Relaxed surfaces of BeSnP2 (Pna21)

Miller indices refer to the conventional cell with roughly a = 6.6 Å, b = 7.6 Å, c = 6.3 Å. A slab's termination, or an adsorbate's site, needn't be the most stable one. Unless it was free, the lattice is the bulk crystal's, which may come from another functional.

A (010) slab (8 Be, 16 P and 8 Sn atoms), relaxed in r2SCAN+rVV10:
32
Lattice="6.294 0 0 0 6.5925 0 0 0 27.9461" pbc="T T F"
P 2.505 3.936 7.096
P 5.309 6.312 7.302
Sn 0.136 4.229 7.706
Be 3.331 5.794 7.741
P 2.16 0.415 9.032
Be 6.25 0.477 9.152
Sn 3.128 2.721 9.195
P 5.634 2.57 9.401
P 5.642 5.902 10.923
Be 6.273 3.81 11.13
Sn 3.131 6.006 11.141
P 2.167 3.697 11.313
P 5.313 2.866 12.832
Sn 6.278 0.558 13.014
Be 3.126 2.758 13.026
P 2.496 0.678 13.219
P 2.496 3.974 14.727
Sn 6.278 3.855 14.932
Be 3.126 6.054 14.921
P 5.313 6.162 15.114
P 2.167 0.401 16.633
Be 6.273 0.514 16.816
Sn 3.131 2.709 16.805
P 5.642 2.606 17.024
P 5.634 5.866 18.545
Be 6.25 3.773 18.794
Sn 3.128 6.017 18.752
P 2.16 3.711 18.914
Sn 0.136 0.932 20.24
Be 3.331 2.498 20.205
P 5.309 3.016 20.644
P 2.505 0.64 20.85

A (010) slab with CO added as an adsorbate (8 Be, 1 C, 1 O, 16 P and 8 Sn atoms), relaxed in r2SCAN+rVV10 with the first 16 atoms held:
34
Lattice="6.294 0 0 0 6.5925 0 0 0 27.9461" pbc="T T F"
P 2.505 3.936 5.846
P 5.309 6.312 6.052
Sn 0.136 4.229 6.456
Be 3.331 5.794 6.491
P 2.16 0.415 7.782
Be 6.25 0.477 7.902
Sn 3.128 2.721 7.945
P 5.634 2.57 8.151
P 5.642 5.902 9.673
Be 6.273 3.81 9.88
Sn 3.131 6.006 9.891
P 2.167 3.697 10.063
P 5.313 2.866 11.582
Sn 6.278 0.558 11.764
Be 3.126 2.758 11.776
P 2.496 0.678 11.969
P 2.498 3.971 13.479
Sn 6.281 3.855 13.684
Be 3.125 6.051 13.665
P 5.311 6.161 13.864
P 2.16 0.409 15.364
Be 6.269 0.517 15.564
Sn 3.136 2.711 15.559
P 5.643 2.609 15.78
P 5.624 5.867 17.295
Be 6.253 3.779 17.548
Sn 3.115 6.033 17.479
P 2.167 3.72 17.643
Sn 0.122 0.932 18.989
Be 3.227 2.675 19.222
P 5.375 3.046 19.447
P 2.495 0.629 19.587
C 2.697 3.423 20.722
O 2.454 3.84 21.742

A (010) slab with CO added as an adsorbate (8 Be, 1 C, 1 O, 16 P and 8 Sn atoms), relaxed in r2SCAN+rVV10 with the first 16 atoms held:
34
Lattice="6.294 0 0 0 6.5925 0 0 0 27.9461" pbc="T T F"
P 2.505 3.936 5.846
P 5.309 6.312 6.052
Sn 0.136 4.229 6.456
Be 3.331 5.794 6.491
P 2.16 0.415 7.782
Be 6.25 0.477 7.902
Sn 3.128 2.721 7.945
P 5.634 2.57 8.151
P 5.642 5.902 9.673
Be 6.273 3.81 9.88
Sn 3.131 6.006 9.891
P 2.167 3.697 10.063
P 5.313 2.866 11.582
Sn 6.278 0.558 11.764
Be 3.126 2.758 11.776
P 2.496 0.678 11.969
P 2.496 3.978 13.47
Sn 6.278 3.879 13.668
Be 3.134 6.057 13.674
P 5.318 6.179 13.873
P 2.182 0.376 15.4
Sn 3.125 2.687 15.527
Be 0 0.507 15.594
P 5.643 2.591 15.739
Be 0.001 3.9 17.347
P 5.683 5.951 17.328
Sn 3.179 6.034 17.535
P 2.15 3.721 17.627
Be 3.091 2.347 18.902
P 5.302 2.668 18.988
P 2.519 0.53 19.668
Sn 6.229 0.143 19.77
C 5.35 3.249 20.564
O 5.386 3.566 21.67

A (010) slab with CO added as an adsorbate (8 Be, 1 C, 1 O, 16 P and 8 Sn atoms), relaxed in r2SCAN+rVV10 with the first 16 atoms held:
34
Lattice="6.294 0 0 0 6.5925 0 0 0 27.9461" pbc="T T F"
P 2.505 3.936 5.846
P 5.309 6.312 6.052
Sn 0.136 4.229 6.456
Be 3.331 5.794 6.491
P 2.16 0.415 7.782
Be 6.25 0.477 7.902
Sn 3.128 2.721 7.945
P 5.634 2.57 8.151
P 5.642 5.902 9.673
Be 6.273 3.81 9.88
Sn 3.131 6.006 9.891
P 2.167 3.697 10.063
P 5.313 2.866 11.582
Sn 6.278 0.558 11.764
Be 3.126 2.758 11.776
P 2.496 0.678 11.969
P 2.495 3.972 13.48
Sn 6.276 3.854 13.684
Be 3.125 6.053 13.672
P 5.312 6.163 13.858
P 2.168 0.397 15.392
Be 6.267 0.51 15.562
Sn 3.13 2.707 15.559
P 5.641 2.606 15.778
P 5.646 5.875 17.274
Be 6.238 3.779 17.547
Sn 3.141 6.005 17.503
P 2.158 3.704 17.672
Be 3.329 2.483 18.958
Sn 0.129 0.869 19.055
P 5.313 3.005 19.377
P 2.542 0.617 19.623
C 5.609 6.104 21.054
O 5.361 5.783 22.104

A (010) slab with CO added as an adsorbate (8 Be, 1 C, 1 O, 16 P and 8 Sn atoms), relaxed in r2SCAN+rVV10 with the first 16 atoms held:
34
Lattice="6.294 0 0 0 6.5925 0 0 0 27.9461" pbc="T T F"
P 2.505 3.936 5.846
P 5.309 6.312 6.052
Sn 0.136 4.229 6.456
Be 3.331 5.794 6.491
P 2.16 0.415 7.782
Be 6.25 0.477 7.902
Sn 3.128 2.721 7.945
P 5.634 2.57 8.151
P 5.642 5.902 9.673
Be 6.273 3.81 9.88
Sn 3.131 6.006 9.891
P 2.167 3.697 10.063
P 5.313 2.866 11.582
Sn 6.278 0.558 11.764
Be 3.126 2.758 11.776
P 2.496 0.678 11.969
P 2.496 3.974 13.46
Sn 6.279 3.876 13.678
Be 3.135 6.049 13.669
P 5.318 6.181 13.876
P 2.171 0.376 15.383
Sn 3.139 2.67 15.499
Be 6.288 0.521 15.598
P 5.642 2.598 15.766
Be 0.001 3.939 17.332
P 5.651 5.983 17.339
P 2.161 3.742 17.528
Sn 3.145 6.077 17.533
Be 2.37 2.526 19.253
P 5.211 2.968 19.303
P 2.461 0.498 19.687
Sn 6.148 0.175 19.788
C 0.337 3.239 20.016
O 1.475 3.365 20.42
